Relaxed point defects in Au6Si3Sn7P12 (R3)

Each is one defect in a periodic cell, named by the atoms that it adds and removes. Nearby atoms may have rearranged, and its site needn't be the most stable one. Unless it was free, the lattice is the bulk crystal's, which may come from another functional.

Sn in place of one P atom (Au12P23Si6Sn15, charge -3), relaxed in r2SCAN+rVV10:
56
Lattice="-7.4661 -4.3105 6.0745 0 8.6211 6.0745 -7.4661 4.3105 -6.0745" pbc="T T T"
P -5.823 3.132 -2.501
P -9.394 3.661 -2.515
P -7.2 6.302 -2.337
Sn -9.283 7.461 -1.57
Sn -9.101 1.329 -1.504
Sn -3.844 4.32 -1.489
Au -13.411 0.876 -1.212
Sn -7.51 4.213 -0.671
P -5.611 7.532 0.649
P -11.218 4.256 0.704
Sn -5.704 1.349 0.808
P -9.185 7.376 0.912
P -9.247 1.359 0.993
P -4.007 4.086 1.012
Au -6.108 11.959 1.133
Sn -2.855 1.605 1.234
Au -14.766 1.722 1.239
Sn -7.453 9.299 1.202
Sn -11.857 1.726 1.279
Si -3.804 8.637 1.449
Sn -9.313 -1.073 1.547
Sn -1.939 5.426 1.465
Si -5.589 -1.091 1.556
Au -6.047 5.269 1.805
Au -9.014 5.169 1.871
Au -7.534 2.709 2.276
P -7.301 8.413 3.628
P -3.939 2.158 3.668
P -11.116 2.389 3.718
P -13.06 5.441 3.721
P -3.731 8.529 3.702
P -5.627 -1.148 3.826
P -1.837 5.592 3.949
P -9.184 -1.219 4.039
P -11.249 8.588 4.046
Sn -7.408 0.701 4.323
Au -9.055 3.735 4.346
Au -7.292 6.026 4.299
Sn -4.44 5.995 4.283
Sn -10.584 6.067 4.281
Si -5.581 9.648 4.348
Au -5.877 3.438 4.439
Si -3.826 0.064 4.484
Si -12.983 3.312 4.477
Au -14.823 6.873 4.769
P -9.339 3.497 6.73
P -7.345 -0.154 6.771
P -5.815 3.106 6.806
P -7.278 6.269 6.826
P -11.415 6.438 6.766
P -3.718 6.643 6.756
Au -1.451 7.616 7.093
Si -5.604 1.012 7.548
Sn -3.784 4.302 7.63
Sn -7.536 4.228 8.475
Au -8.94 5.079 10.863

Si in place of one Au atom (Au11P24Si7Sn14, charge +1), relaxed in r2SCAN+rVV10:
56
Lattice="-7.4661 -4.3105 6.0745 0 8.6211 6.0745 -7.4661 4.3105 -6.0745" pbc="T T T"
Au -8.93 3.454 -4.867
P -9.337 3.51 -2.359
P -5.79 3.109 -2.34
P -7.25 6.335 -2.333
Sn -3.781 4.325 -1.473
Sn -9.272 1.172 -1.423
Au -13.437 0.859 -1.202
Sn -7.476 4.308 -0.705
P -11.174 4.275 0.738
P -5.603 7.605 0.728
P -5.651 1.09 0.773
P -9.212 7.448 0.939
P -3.963 4.185 1.012
P -9.116 1.33 1.1
Au -14.699 1.644 1.261
Sn -3.112 1.664 1.28
Sn -11.787 1.755 1.293
Sn -7.468 9.36 1.287
Au -6.068 11.901 1.259
Si -5.551 -1.051 1.495
Si -13.053 5.327 1.47
Au -8.91 5.156 1.748
Au -6.03 5.245 1.742
Si -7.363 2.939 1.754
P -4.007 2.121 3.739
P -11.107 2.388 3.749
P -13.079 5.449 3.75
P -5.582 -1.181 3.774
P -7.319 8.486 3.756
P -3.708 8.574 3.784
P -9.21 -1.338 4.04
P -1.824 5.668 3.998
P -11.361 8.51 4.002
Au -6.351 3.054 4.077
Au -9.071 3.694 4.189
Sn -7.454 0.508 4.332
Sn -10.579 6.052 4.297
Au -7.37 6.052 4.279
Sn -4.423 6.096 4.292
Si -3.809 0.023 4.541
Sn -1.869 3.228 4.531
Si -13.008 3.318 4.526
Si -5.574 9.635 4.566
Au -14.83 6.909 4.886
Au -1.447 9.349 4.888
P -5.842 3.074 6.659
P -9.347 3.509 6.695
P -3.662 6.708 6.736
P -7.323 -0.222 6.813
P -7.244 6.284 6.789
P -11.41 6.436 6.76
Sn -3.843 4.343 7.549
Sn -9.322 1.154 7.587
Si -11.244 4.361 7.559
Sn -9.301 7.492 7.615
Sn -7.493 4.226 8.423

Si in place of one Au atom (Au11P24Si7Sn14, charge +3), relaxed in r2SCAN+rVV10:
56
Lattice="-7.4661 -4.3105 6.0745 0 8.6211 6.0745 -7.4661 4.3105 -6.0745" pbc="T T T"
Si -7.326 5.753 -4.878
P -5.807 3.109 -2.427
P -9.327 3.528 -2.406
P -7.229 6.282 -2.391
Sn -3.802 4.314 -1.522
Au -13.304 1.05 -1.12
Au -7.518 11.258 -0.794
Sn -7.472 4.245 -0.688
P -5.74 1.083 0.682
P -11.16 4.314 0.731
P -5.602 7.478 0.674
P -9.193 1.274 0.889
P -9.151 7.405 0.889
P -3.935 4.253 0.969
Au -13.29 -0.576 1.208
Au -1.638 -0.32 1.231
Sn -7.392 9.269 1.213
Sn -11.663 1.836 1.276
Sn -3.358 1.783 1.299
Si -13.066 5.302 1.527
Si -3.789 8.622 1.464
Au -8.977 5.16 1.771
Au -6.041 5.205 1.759
Au -7.492 2.667 1.95
P -11.082 2.367 3.725
P -7.308 8.398 3.667
P -3.736 8.52 3.75
P -5.598 -1.09 3.771
P -4.017 2.151 3.774
P -13.124 5.43 3.788
P -9.167 -1.196 3.965
P -1.785 5.667 4.028
P -11.381 8.444 3.977
Au -6.189 3.258 4.338
Au -9.037 3.63 4.251
Sn -10.59 5.978 4.295
Au -7.281 5.988 4.266
Sn -4.39 6.044 4.336
Sn -7.409 0.679 4.371
Si -3.779 0.047 4.524
Sn -1.838 3.21 4.48
Si -12.995 3.277 4.473
Si -5.594 9.607 4.467
Sn -9.291 9.742 4.457
Au -1.588 9.47 4.735
P -9.298 3.538 6.737
P -7.334 -0.249 6.81
P -5.837 3.086 6.79
P -7.214 6.244 6.771
P -11.41 6.419 6.761
P -3.607 6.72 6.775
Sn -9.263 7.461 7.546
Si -5.544 7.563 7.536
Sn -9.268 1.179 7.614
Sn -3.788 4.323 7.555
Sn -7.474 4.265 8.513

Si in place of one Au atom (Au11P24Si7Sn14, charge -1), loosely relaxed in r2SCAN+rVV10:
56
Lattice="-7.4661 -4.3105 6.0745 0 8.6211 6.0745 -7.4661 4.3105 -6.0745" pbc="T T T"
P -7.199 6.262 -2.367
P -5.818 3.128 -2.243
P -9.281 3.601 -2.23
Sn -9.282 7.48 -1.595
Sn -9.265 1.196 -1.515
Sn -3.763 4.341 -1.504
Au -1.507 0.81 -1.136
Au -7.533 11.24 -0.933
Sn -7.457 4.3 -0.405
P -5.502 0.886 0.618
P -5.548 7.629 0.668
P -11.178 4.268 0.777
P -9.173 7.432 0.895
P -9.162 1.23 0.978
P -3.937 4.21 0.981
Sn -7.426 9.305 1.247
Au -14.742 1.649 1.254
Sn -11.855 1.748 1.28
Sn -3.092 1.741 1.32
Si -7.145 2.261 1.293
Au -1.613 -0.677 1.379
Au -6.224 11.838 1.419
Si -13.043 5.327 1.522
Au -5.959 5.524 1.78
Au -9.106 5.255 1.94
Au -6.603 3.274 3.372
P -11.092 2.401 3.72
P -7.313 8.437 3.718
P -5.606 -1.078 3.797
P -4.062 2.193 3.772
P -13.153 5.442 3.787
P -3.655 8.538 3.763
P -1.785 5.628 3.987
P -11.4 8.566 4.024
P -9.136 -1.243 4.059
Au -7.355 5.992 4.249
Sn -7.443 0.728 4.316
Au -9.189 3.795 4.32
Sn -4.386 6.032 4.311
Sn -10.702 6.097 4.362
Si -5.538 9.594 4.439
Si -13.012 3.3 4.457
Si -3.802 0.086 4.572
P -5.79 3.049 6.664
P -9.304 3.51 6.738
P -7.281 -0.21 6.78
P -7.198 6.223 6.78
P -3.596 6.659 6.796
P -11.412 6.485 6.868
Sn -9.281 1.135 7.574
Sn -3.809 4.293 7.572
Si -11.197 4.374 7.566
Sn -9.226 7.438 7.644
Si -5.502 7.457 7.608
Sn -7.419 4.187 8.464
Au -6.053 5.158 10.931

Si in place of one Au atom (Au11P24Si7Sn14, charge -3), loosely relaxed in r2SCAN+rVV10:
56
Lattice="-7.4661 -4.3105 6.0745 0 8.6211 6.0745 -7.4661 4.3105 -6.0745" pbc="T T T"
P -5.782 3.114 -2.42
P -9.331 3.473 -2.415
P -7.233 6.269 -2.449
Sn -3.732 4.264 -1.535
Sn -9.416 1.362 -0.949
Sn -7.482 4.272 -0.664
P -5.585 1.007 0.638
P -5.613 7.623 0.597
P -11.274 4.266 0.657
P -3.888 4.038 0.934
P -9.246 7.392 0.894
Sn -11.661 1.653 1.13
Au -14.564 1.595 1.21
Sn -2.954 1.597 1.16
P -7.55 1.854 1.168
Au -6.191 11.796 1.174
Sn -7.542 9.332 1.253
Sn -9.35 -0.752 1.404
Au -6.029 5.505 1.541
Si -3.815 8.652 1.453
Au -9.226 5.18 1.9
Si -7.284 3.7 2.495
P -3.965 2.077 3.625
P -5.561 -1.205 3.71
P -11.008 2.335 3.694
P -13.132 5.362 3.721
P -3.836 8.458 3.712
P -7.538 8.674 3.792
P -9.179 -1.346 3.894
P -2.017 5.575 3.925
P -11.349 8.546 4.016
Sn -4.71 5.956 4.133
Sn -7.418 0.531 4.227
Au -8.964 3.736 4.348
Sn -10.685 6.078 4.329
Si -3.789 0.004 4.448
Si -12.973 3.233 4.394
Au -7.68 6.375 4.439
Si -5.63 9.629 4.425
Au -6.081 3.054 4.508
Sn -1.848 3.141 4.466
Au -0.083 6.753 4.846
Au -13.471 9.292 4.875
Au -1.467 9.369 4.86
P -3.739 6.624 6.591
P -7.34 -0.285 6.75
P -9.357 3.475 6.75
P -11.418 6.407 6.79
P -5.875 3.062 6.884
P -7.367 6.302 6.888
Au -1.585 7.74 7.254
Si -5.645 0.941 7.546
Sn -9.324 1.071 7.518
Si -5.58 7.486 7.528
Sn -3.834 4.338 7.61
Sn -7.562 4.259 8.512

Si in place of one Au atom (Au11P24Si7Sn14, charge +2, atomic moments summing to 0.6 μB), loosely relaxed in r2SCAN+rVV10:
56
Lattice="-7.4661 -4.3105 6.0745 0 8.6211 6.0745 -7.4661 4.3105 -6.0745" pbc="T T T"
Si -7.353 5.7 -4.956
P -5.823 3.13 -2.417
P -9.312 3.543 -2.395
P -7.219 6.259 -2.329
Sn -9.296 1.148 -1.591
Sn -9.281 7.501 -1.568
Sn -3.802 4.318 -1.533
Au -7.54 11.23 -0.812
Sn -7.47 4.25 -0.626
P -5.727 1.098 0.689
P -11.159 4.305 0.723
P -5.585 7.48 0.707
P -9.239 1.292 0.91
P -9.154 7.399 0.916
P -3.923 4.244 0.96
Au -13.322 -0.653 1.183
Au -1.672 -0.393 1.219
Sn -7.39 9.264 1.227
Sn -11.739 1.829 1.273
Sn -3.328 1.775 1.3
Si -13.066 5.3 1.504
Si -3.78 8.632 1.478
Au -8.965 5.183 1.846
Au -5.991 5.201 1.836
Au -7.499 2.671 1.959
P -11.095 2.38 3.728
P -7.307 8.428 3.692
P -5.604 -1.09 3.753
P -4 2.155 3.776
P -13.146 5.417 3.773
P -3.716 8.57 3.762
P -9.161 -1.199 3.966
P -1.768 5.642 4.005
P -11.373 8.467 3.983
Sn -7.415 0.699 4.312
Au -6.173 3.296 4.33
Au -9.038 3.649 4.278
Sn -10.62 5.983 4.274
Au -7.263 6.015 4.286
Sn -4.363 6.077 4.303
Si -3.781 0.042 4.518
Si -13.007 3.272 4.509
Si -5.587 9.635 4.474
Au -5.943 -3.344 4.837
P -9.305 3.536 6.737
P -7.323 -0.228 6.764
P -5.819 3.084 6.769
P -7.219 6.269 6.77
P -11.406 6.415 6.753
P -3.627 6.703 6.766
Sn -9.273 7.475 7.544
Si -5.546 7.578 7.53
Sn -9.251 1.168 7.59
Sn -3.788 4.317 7.563
Sn -7.458 4.263 8.476
Au -8.947 5.15 10.824

Si in place of one Au atom (Au11P24Si7Sn14, charge -2, atomic moments summing to 0.6 μB), loosely relaxed in r2SCAN+rVV10:
56
Lattice="-7.4661 -4.3105 6.0745 0 8.6211 6.0745 -7.4661 4.3105 -6.0745" pbc="T T T"
P -7.239 6.268 -2.45
P -5.78 3.114 -2.429
P -9.346 3.468 -2.408
Sn -3.729 4.263 -1.549
Au -7.514 11.058 -1.244
Sn -9.418 1.339 -0.964
Sn -7.488 4.263 -0.699
P -5.609 7.608 0.607
P -5.591 1.011 0.655
P -11.246 4.283 0.669
P -3.915 4.064 0.922
P -9.25 7.44 0.881
Sn -11.689 1.694 1.1
Au -14.599 1.586 1.203
Sn -2.973 1.6 1.192
P -7.583 1.833 1.16
Au -6.182 11.795 1.172
Sn -7.526 9.337 1.258
Sn -9.326 -0.762 1.398
Si -13.102 5.246 1.474
Au -5.986 5.452 1.516
Si -3.813 8.655 1.467
Au -9.144 5.261 1.882
Si -7.299 3.684 2.476
P -5.563 -1.224 3.727
P -4.001 2.09 3.654
P -11.011 2.329 3.671
P -13.112 5.36 3.724
P -3.818 8.473 3.736
P -7.519 8.667 3.792
P -9.182 -1.356 3.893
P -2.005 5.587 3.927
P -11.344 8.521 4.018
Sn -4.688 5.977 4.142
Sn -7.424 0.506 4.245
Au -8.989 3.748 4.329
Si -12.973 3.229 4.395
Sn -10.671 6.058 4.35
Au -7.677 6.369 4.447
Si -5.624 9.637 4.441
Si -3.8 0.009 4.466
Au -6.171 3.057 4.511
Sn -1.856 3.151 4.457
Au -13.461 9.301 4.869
Au -1.468 9.349 4.851
P -3.74 6.635 6.599
P -9.366 3.48 6.742
P -7.346 -0.287 6.762
P -11.416 6.411 6.802
P -5.869 3.052 6.883
P -7.351 6.295 6.89
Au -1.574 7.706 7.249
Sn -9.332 1.084 7.52
Si -5.581 7.489 7.541
Sn -3.846 4.35 7.611
Sn -7.567 4.251 8.502

P in place of one Au atom (Au11P25Si6Sn14, charge +2), loosely relaxed in r2SCAN+rVV10:
56
Lattice="-7.4661 -4.3105 6.0745 0 8.6211 6.0745 -7.4661 4.3105 -6.0745" pbc="T T T"
P -5.888 3.106 -2.358
P -9.273 3.607 -2.358
P -7.157 6.242 -2.257
Sn -9.275 1.223 -1.56
Sn -3.847 4.353 -1.588
Sn -9.194 7.498 -1.552
Sn -7.461 4.292 -0.525
P -14.64 1 0.736
P -5.684 1.115 0.734
P -11.172 4.348 0.745
P -5.487 7.424 0.764
P -9.331 1.355 0.927
P -3.905 4.218 0.913
P -9.134 7.396 0.941
Au -1.722 -0.487 1.101
Sn -11.884 1.885 1.248
Au -6.462 11.644 1.236
Sn -3.26 1.76 1.278
Sn -7.295 9.113 1.363
Si -5.551 -1.012 1.483
Au -8.963 5.187 1.903
Au -7.542 2.613 2.018
Au -5.93 5.105 1.959
P -11.116 2.427 3.711
P -5.588 -1.028 3.754
P -3.92 2.185 3.767
P -13.08 5.434 3.775
P -7.306 8.416 3.819
P -3.705 8.604 3.788
P -9.172 -1.111 3.95
P -1.809 5.635 4.015
P -11.322 8.511 3.982
Sn -7.393 0.752 4.292
Au -9.054 3.656 4.347
Sn -10.588 6.03 4.31
Au -7.269 5.99 4.341
Sn -4.377 6.104 4.281
Au -6.122 3.299 4.353
Si -3.752 0.08 4.536
Si -5.582 9.649 4.546
Si -13.005 3.286 4.577
P -7.31 -0.13 6.744
P -5.77 3.152 6.769
P -9.305 3.534 6.781
P -7.257 6.337 6.8
P -11.485 6.468 6.778
P -3.657 6.704 6.753
Sn -9.339 7.545 7.54
Si -5.598 1.058 7.57
Sn -9.269 1.157 7.603
Sn -3.74 4.344 7.584
Si -11.225 4.379 7.581
Sn -7.447 4.315 8.421
Au -7.377 2.673 10.75
Au -9.017 5.216 10.799
Au -5.942 5.253 10.754

P in place of one Au atom (Au11P25Si6Sn14, charge -2), loosely relaxed in r2SCAN+rVV10:
56
Lattice="-7.4661 -4.3105 6.0745 0 8.6211 6.0745 -7.4661 4.3105 -6.0745" pbc="T T T"
P -5.788 3.109 -2.384
P -9.305 3.492 -2.411
P -7.218 6.239 -2.377
Sn -3.758 4.287 -1.521
Sn -9.26 1.202 -1.37
Au -7.514 11.124 -1.106
Sn -7.484 4.285 -0.599
P -5.57 7.65 0.644
P -5.696 1.078 0.688
P -11.192 4.242 0.656
P -9.252 7.5 0.872
P -3.913 4.114 0.951
P -8.802 1.463 1.118
Au -1.609 -0.779 1.226
Au -14.638 1.62 1.238
Sn -3.12 1.62 1.163
Sn -7.459 9.362 1.207
Au -6.166 11.879 1.241
Sn -11.602 1.719 1.301
Si -13.062 5.223 1.442
Au -6.026 5.578 1.699
Au -9.19 5.396 1.934
P -7.405 3.68 2.403
P -5.549 -1.253 3.682
P -3.965 2.052 3.661
P -13.135 5.371 3.703
P -3.733 8.509 3.738
P -7.335 8.57 3.678
P -11.023 2.373 3.778
P -9.198 -1.361 3.924
P -1.875 5.582 3.894
P -11.385 8.55 4.031
Sn -7.4 0.464 4.239
Sn -4.513 6.014 4.172
Au -8.971 3.781 4.334
Sn -10.668 6.073 4.291
Au -6.166 2.953 4.39
Sn -1.843 3.146 4.448
Si -12.986 3.248 4.449
Au -7.519 6.285 4.38
Si -3.793 -0.036 4.463
Si -5.554 9.637 4.503
Au -13.503 9.361 4.898
Au -1.498 9.355 4.878
P -3.681 6.654 6.628
P -7.308 -0.3 6.733
P -9.327 3.501 6.735
P -5.832 3.013 6.767
P -7.25 6.256 6.819
P -11.42 6.459 6.771
Sn -9.294 1.085 7.484
Sn -9.272 7.601 7.506
Si -5.542 7.56 7.483
Si -11.222 4.383 7.555
Sn -3.871 4.367 7.593
Sn -7.495 4.212 8.488

P in place of one Au atom (Au11P25Si6Sn14, charge -4), loosely relaxed in r2SCAN+rVV10:
56
Lattice="-7.4661 -4.3105 6.0745 0 8.6211 6.0745 -7.4661 4.3105 -6.0745" pbc="T T T"
P -7.251 6.278 -2.455
P -5.786 3.113 -2.43
P -9.326 3.417 -2.386
Sn -3.727 4.248 -1.536
Au -7.545 11.033 -1.194
Sn -9.422 1.186 -1.069
Sn -7.484 4.26 -0.679
P -5.585 7.634 0.609
P -5.76 1.044 0.651
P -11.242 4.187 0.668
P -3.896 4.075 0.932
P -9.266 7.411 0.857
Sn -3.078 1.565 1.124
Au -1.497 -0.834 1.236
Au -14.55 1.539 1.217
Sn -11.667 1.611 1.189
P -7.712 1.998 1.17
Sn -7.514 9.333 1.167
Au -6.105 11.761 1.157
Sn -9.353 -0.55 1.42
Si -13.079 5.224 1.471
Au -6.024 5.528 1.537
Au -9.247 5.214 1.854
P -7.286 3.736 2.552
P -3.953 2.005 3.621
P -7.508 8.637 3.647
P -5.554 -1.246 3.743
P -11.066 2.315 3.691
P -13.094 5.355 3.727
P -3.826 8.515 3.737
P -9.165 -1.366 3.899
P -2.003 5.579 3.913
P -11.4 8.501 3.913
Sn -4.676 6.033 4.172
Sn -7.413 0.475 4.321
Sn -10.633 6.081 4.304
Sn -1.865 3.138 4.431
Si -12.988 3.225 4.406
Au -8.986 3.759 4.359
Si -5.682 9.639 4.429
Si -3.775 -0.056 4.47
Au -6.042 2.942 4.48
Au -7.569 6.418 4.544
Au -13.467 9.267 4.885
Au -1.441 9.367 4.891
P -3.733 6.705 6.636
P -9.36 3.51 6.75
P -7.332 -0.33 6.815
P -5.896 3.022 6.825
P -11.338 6.459 6.772
P -7.401 6.353 6.963
Sn -9.307 1.091 7.504
Sn -3.882 4.348 7.518
Si -11.258 4.394 7.532
Si -5.604 7.527 7.565
Sn -7.535 4.258 8.511

P in place of one Au atom (Au11P25Si6Sn14, charge -6), relaxed in r2SCAN+rVV10:
56
Lattice="-7.4661 -4.3105 6.0745 0 8.6211 6.0745 -7.4661 4.3105 -6.0745" pbc="T T T"
P -9.316 3.777 -2.358
P -5.837 3.12 -2.268
P -7.134 6.384 -2.245
Sn -3.83 4.438 -1.522
Sn -9.245 7.552 -1.547
Sn -9.086 1.398 -1.444
Sn -7.444 4.374 -0.539
P -5.625 1.194 0.726
P -11.066 4.314 0.724
P -5.553 7.641 0.723
P -9.158 7.312 0.944
P -9.433 1.433 1.009
P -3.952 4.378 0.996
Sn -12.27 1.858 1.178
Sn -3.122 1.869 1.246
Au -1.695 -0.938 1.343
Sn -7.475 9.274 1.349
Au -6.226 11.815 1.423
Si -5.53 -0.915 1.451
Si -12.962 5.301 1.515
Sn -9.294 -0.973 1.557
Au -8.918 5.068 1.933
Au -6.064 5.099 1.933
Au -7.495 2.39 2.108
P -11.18 2.479 3.649
P -5.524 -0.998 3.703
P -3.995 2.272 3.747
P -3.903 8.533 3.667
P -12.978 5.532 3.773
P -7.353 8.393 3.819
P -11.047 8.633 3.823
P -1.76 5.674 3.939
P -9.247 -1.25 4.052
Sn -4.419 5.935 4.224
Au -7.313 5.91 4.291
Sn -10.458 6.111 4.326
Au -6.245 3.12 4.427
Au -9.075 3.48 4.357
Si -3.771 0.187 4.526
Au -13.09 9.572 4.535
Si -5.657 9.633 4.549
Sn -7.423 0.538 4.586
Si -12.976 3.412 4.579
Au -14.748 6.951 4.85
Au -1.922 9.21 4.769
P -7.404 -3.673 6.146
P -3.726 6.744 6.658
P -5.849 3.093 6.83
P -9.397 3.661 6.794
P -7.24 6.411 6.782
P -11.442 6.672 6.798
P -6.901 -0.591 6.912
Sn -3.75 4.336 7.413
Sn -9.089 1.172 7.472
Si -11.301 4.535 7.503
Sn -7.508 4.371 8.494

P in place of one Au atom (Au11P25Si6Sn14, charge +1, atomic moments summing to 0.7 μB), relaxed in r2SCAN+rVV10:
56
Lattice="-7.4661 -4.3105 6.0745 0 8.6211 6.0745 -7.4661 4.3105 -6.0745" pbc="T T T"
P -5.873 3.121 -2.387
P -9.277 3.611 -2.345
P -7.144 6.279 -2.305
Sn -3.836 4.365 -1.579
Sn -9.185 7.511 -1.563
Sn -9.252 1.232 -1.525
Sn -7.441 4.327 -0.557
P -14.773 0.908 0.477
P -5.689 1.125 0.727
P -11.161 4.332 0.759
P -5.5 7.448 0.754
P -3.909 4.226 0.925
P -9.136 7.366 0.931
P -9.319 1.381 0.955
Au -1.791 -0.566 1.244
Sn -11.901 1.852 1.239
Au -6.468 11.638 1.216
Sn -3.261 1.764 1.294
Sn -7.334 9.117 1.363
Sn -9.352 -1.056 1.495
Si -5.561 -1.004 1.472
Si -13.047 5.373 1.503
Au -8.922 5.165 1.901
Au -7.492 2.609 2.007
Au -5.927 5.124 1.953
P -5.573 -1.011 3.743
P -11.103 2.433 3.707
P -3.928 2.201 3.783
P -13.047 5.455 3.782
P -7.313 8.417 3.822
P -3.752 8.608 3.764
P -9.173 -1.147 3.985
P -1.796 5.658 4.022
P -11.252 8.487 3.967
Sn -7.409 0.74 4.323
Au -9.015 3.602 4.337
Sn -10.538 6.004 4.325
Au -7.273 5.985 4.348
Sn -4.386 6.099 4.269
Au -6.113 3.295 4.36
Si -5.603 9.664 4.538
Si -3.75 0.1 4.552
Si -12.993 3.299 4.565
Au -1.715 9.466 4.845
P -3.686 6.681 6.741
P -7.298 -0.137 6.774
P -5.783 3.155 6.783
P -9.307 3.542 6.785
P -7.276 6.343 6.811
P -11.491 6.486 6.777
Sn -9.267 1.164 7.61
Sn -3.737 4.324 7.572
Si -11.238 4.389 7.565
Sn -7.456 4.324 8.445
Au -7.346 2.724 10.719
Au -5.786 5.31 10.726

P in place of one Sn atom (Au12P25Si6Sn13, charge +1), relaxed in r2SCAN+rVV10:
56
Lattice="-7.4661 -4.3105 6.0745 0 8.6211 6.0745 -7.4661 4.3105 -6.0745" pbc="T T T"
P -5.854 3.085 -2.433
P -9.313 3.528 -2.424
P -7.257 6.276 -2.326
Sn -9.309 1.15 -1.613
Sn -3.848 4.311 -1.529
Sn -9.242 7.537 -1.499
Sn -7.483 4.21 -0.642
P -5.676 1.089 0.676
P -11.166 4.274 0.748
P -5.695 7.47 0.804
P -9.29 1.3 0.884
P -3.922 4.167 0.97
P -9.031 7.369 1.026
Au -1.518 -0.587 1.169
Au -14.783 1.796 1.231
Sn -11.882 1.784 1.241
Au -6.155 12.016 1.201
Sn -3.147 1.693 1.259
P -7.379 8.833 1.43
Si -13.031 5.339 1.518
Sn -11.176 8.668 1.548
Si -3.85 8.684 1.525
Au -8.942 5.098 1.854
Au -5.989 5.113 1.873
Au -7.484 2.554 1.956
P -7.316 8.36 3.634
P -5.595 -1.061 3.746
P -3.93 2.163 3.774
P -11.182 2.39 3.752
P -13.135 5.456 3.8
P -3.71 8.573 3.781
P -9.187 -1.161 3.951
P -11.389 8.462 4.016
P -1.761 5.67 4.062
Sn -7.425 0.713 4.281
Au -6.161 3.249 4.314
Au -9.01 3.521 4.279
Sn -10.594 5.958 4.324
Au -7.305 5.962 4.294
Sn -4.366 6.055 4.324
Si -3.765 0.047 4.53
Si -13.093 3.305 4.538
Si -5.583 9.621 4.465
Au -8.975 -3.394 4.821
Au -5.949 -3.323 4.819
P -7.313 -0.111 6.757
P -5.738 3.124 6.76
P -9.394 3.511 6.757
P -7.24 6.292 6.781
P -11.512 6.455 6.771
P -3.587 6.717 6.76
Sn -9.331 7.491 7.538
Si -5.525 7.578 7.538
Sn -9.314 1.148 7.643
Sn -7.471 4.267 8.45
Au -7.416 2.798 10.918

P in place of one Sn atom (Au12P25Si6Sn13, charge -1), loosely relaxed in r2SCAN+rVV10:
56
Lattice="-7.4661 -4.3105 6.0745 0 8.6211 6.0745 -7.4661 4.3105 -6.0745" pbc="T T T"
Au -6.074 3.409 -4.799
P -5.806 3.114 -2.352
P -9.373 3.524 -2.371
P -7.343 6.484 -2.217
Sn -9.321 1.143 -1.551
Sn -3.786 4.317 -1.472
P -9.141 7.648 -1.536
Au -1.548 0.89 -1.085
Sn -7.53 4.31 -0.675
P -5.655 1.088 0.723
P -11.215 4.243 0.708
P -9.096 7.464 0.675
P -5.596 7.525 0.734
P -9.313 1.298 0.939
P -3.912 4.159 1.021
Sn -7.403 9.35 1.204
Au -1.504 -0.65 1.259
Au -14.818 1.773 1.326
Sn -11.895 1.756 1.286
Sn -3.169 1.678 1.391
Si -13.043 5.331 1.484
Si -3.783 8.647 1.498
Sn -1.829 5.435 1.629
Au -8.996 5.185 1.667
Au -7.458 2.65 1.758
Au -6.008 5.2 1.783
P -11.125 2.373 3.735
P -7.337 8.439 3.691
P -5.643 -1.169 3.77
P -4.053 2.084 3.788
P -13.065 5.452 3.757
P -3.72 8.535 3.768
P -11.361 8.449 3.921
P -9.19 -1.249 3.991
Au -6.22 3.267 4.189
Au -9.015 3.622 4.179
P -1.588 5.51 4.15
Au -7.326 6.012 4.219
Sn -7.439 0.675 4.295
Sn -10.538 5.982 4.256
Sn -4.325 5.999 4.312
Si -3.874 0.035 4.496
Si -13.002 3.322 4.546
Si -5.602 9.596 4.523
Au -5.953 -3.389 4.849
Au -14.868 7.093 4.947
P -5.825 3.102 6.7
P -7.235 6.27 6.75
P -11.416 6.436 6.744
P -7.323 -0.149 6.78
P -9.328 3.469 6.755
P -3.627 6.707 6.768
Sn -3.77 4.298 7.481
Sn -9.285 7.481 7.573
Si -5.557 7.562 7.557
Sn -7.458 4.243 8.485

P in place of one Sn atom (Au12P25Si6Sn13, charge -3), loosely relaxed in r2SCAN+rVV10:
56
Lattice="-7.4661 -4.3105 6.0745 0 8.6211 6.0745 -7.4661 4.3105 -6.0745" pbc="T T T"
P -5.872 3.034 -2.385
P -9.339 3.606 -2.345
P -7.08 6.425 -2.301
Sn -9.32 1.221 -1.472
Au -7.605 10.978 -1.158
Au -13.459 0.806 -1.042
Sn -7.423 4.386 -0.752
P -5.597 1.134 0.698
P -11.206 4.241 0.736
P -9.323 7.345 0.676
P -5.576 7.54 0.701
P -3.904 4.206 0.82
P -9.178 1.328 1.013
Sn -7.508 9.207 1.176
Au -6.307 11.736 1.233
Au -1.624 -0.712 1.264
Au -14.701 1.658 1.343
Sn -3.104 1.765 1.323
Sn -11.783 1.689 1.449
Si -5.549 -0.99 1.497
Si -13.048 5.316 1.5
Si -3.788 8.663 1.499
Au -8.927 5.116 1.629
Au -7.305 2.754 1.7
Au -5.958 5.278 1.73
P -7.367 8.46 3.721
P -5.567 -1.03 3.754
P -4.058 2.271 3.844
P -10.874 2.555 3.827
P -13.075 5.436 3.765
P -3.731 8.542 3.764
P -9.171 -1.344 4.044
P -1.914 5.216 4.054
P -11.44 8.575 4.059
Au -6.192 3.348 4.248
Au -8.921 3.87 4.207
Sn -11.26 0.044 4.339
Sn -7.47 0.667 4.308
Sn -4.414 6.036 4.301
Sn -10.586 6.088 4.288
Au -7.254 6.078 4.264
Si -3.82 0.138 4.54
P -2.093 3.016 4.55
Si -12.847 3.29 4.503
Si -5.615 9.611 4.515
Au -1.392 9.355 4.947
P -7.307 -0.195 6.787
P -5.862 3.108 6.791
P -9.314 3.526 6.767
P -7.218 6.285 6.836
P -11.441 6.458 6.794
P -3.674 6.697 6.764
Sn -9.293 1.121 7.614
Sn -3.837 4.333 7.619
Sn -9.282 7.485 7.628
Sn -7.499 4.188 8.605
